Relaxed structures from a DFT study of gaseous RuHCl2; name: dichlorohydridoruthenium

They can include metastable forms and fragments. An ion may have rearranged or come apart. Learned potentials proposed many of the starting structures.

The neutral form of RuHCl2 (2 Cl, 1 H and 1 Ru atoms, quartet), relaxed in ωB97X-D3(BJ):
4
pbc="F F F"
Ru -0.081 0.288 -0.056
H 0.329 -1.176 0.224
Cl -2.22 -0.054 0.377
Cl 1.973 0.942 -0.545

The cation of RuHCl2 (2 Cl, 1 H and 1 Ru atoms, charge +1, triplet), relaxed in ωB97X-D3(BJ):
4
pbc="F F F"
Ru -0.166 0.19 -0.626
H 0.149 -1.27 -0.274
Cl -1.683 0.261 0.815
Cl 1.7 0.82 0.085

The anion of RuHCl2 (2 Cl, 1 H and 1 Ru atoms, charge -1, triplet), relaxed in ωB97X-D3(BJ):
4
pbc="F F F"
Ru -0.104 0.22 -0.131
H 0.44 -1.031 0.62
Cl -2.374 -0.111 0.206
Cl 2.038 0.921 -0.695
